Relaxed structures: MoSi2N4 on Bi2Se3

In the stack, the two sheets are strained by up to about 3% to share a cell.

The stack (Bi8Mo9N36Se12Si18), relaxed in r2SCAN+rVV10:
83
Lattice="8.4704 0 0 -4.2352 7.3356 0 0 0 31.2915" pbc="T T F"
Se 2.115 3.668 7.078
Se 6.352 3.667 7.078
Se -0.001 7.333 7.078
Se 4.234 7.335 7.078
Bi -0.002 2.445 8.589
Bi 4.234 2.444 8.591
Bi -2.119 6.111 8.589
Bi 2.115 6.111 8.589
Se 2.119 1.223 10.502
Se 6.348 1.224 10.503
Se -0.002 4.889 10.505
Se 4.234 4.886 10.503
Bi 4.233 0.001 12.416
Bi 2.117 3.665 12.416
Bi 6.349 3.665 12.418
Bi 4.234 7.335 12.414
Se -0.002 2.436 13.926
Se 4.233 2.444 13.927
Se -2.126 6.116 13.926
Se 2.122 6.115 13.92
N 1.724 0.986 17.284
N 4.547 0.984 17.291
N 7.37 0.985 17.286
N 0.312 3.433 17.296
N 3.133 3.433 17.291
N 5.959 3.432 17.285
N -1.098 5.876 17.296
N 1.722 5.875 17.304
N 4.546 5.877 17.286
Si 0.312 1.801 17.811
Si 3.136 1.801 17.812
Si 5.959 1.801 17.812
Si -1.1 4.246 17.817
Si 1.723 4.246 17.821
Si 4.547 4.247 17.812
Si -2.512 6.692 17.811
Si 0.311 6.691 17.821
Si 3.136 6.692 17.815
N 0.31 1.8 19.543
N 3.133 1.8 19.543
N 5.957 1.8 19.543
N -1.102 4.245 19.547
N 1.722 4.245 19.55
N 4.545 4.246 19.543
N -2.514 6.691 19.543
N 0.309 6.691 19.55
N 3.134 6.691 19.546
Mo 0.31 0.171 20.813
Mo 3.133 0.171 20.813
Mo 5.957 0.171 20.813
Mo -1.102 2.615 20.812
Mo 1.721 2.615 20.813
Mo 4.545 2.616 20.811
Mo -2.514 5.061 20.812
Mo 0.31 5.061 20.815
Mo 3.134 5.061 20.814
N 0.31 1.8 22.08
N 3.134 1.801 22.08
N 5.956 1.801 22.08
N -1.103 4.245 22.081
N 1.722 4.245 22.082
N 4.545 4.245 22.08
N -2.514 6.691 22.08
N 0.31 6.691 22.081
N 3.134 6.691 22.081
Si 0.311 1.8 23.811
Si 3.134 1.8 23.811
Si 5.957 1.8 23.811
Si -1.101 4.245 23.811
Si 1.723 4.245 23.812
Si 4.546 4.245 23.811
Si -2.513 6.69 23.811
Si 0.311 6.691 23.812
Si 3.134 6.69 23.811
N 1.722 0.985 24.335
N 4.546 0.985 24.335
N 7.369 0.985 24.335
N 0.311 3.43 24.336
N 3.134 3.43 24.336
N 5.957 3.43 24.335
N -1.101 5.875 24.335
N 1.722 5.875 24.336
N 4.546 5.875 24.335
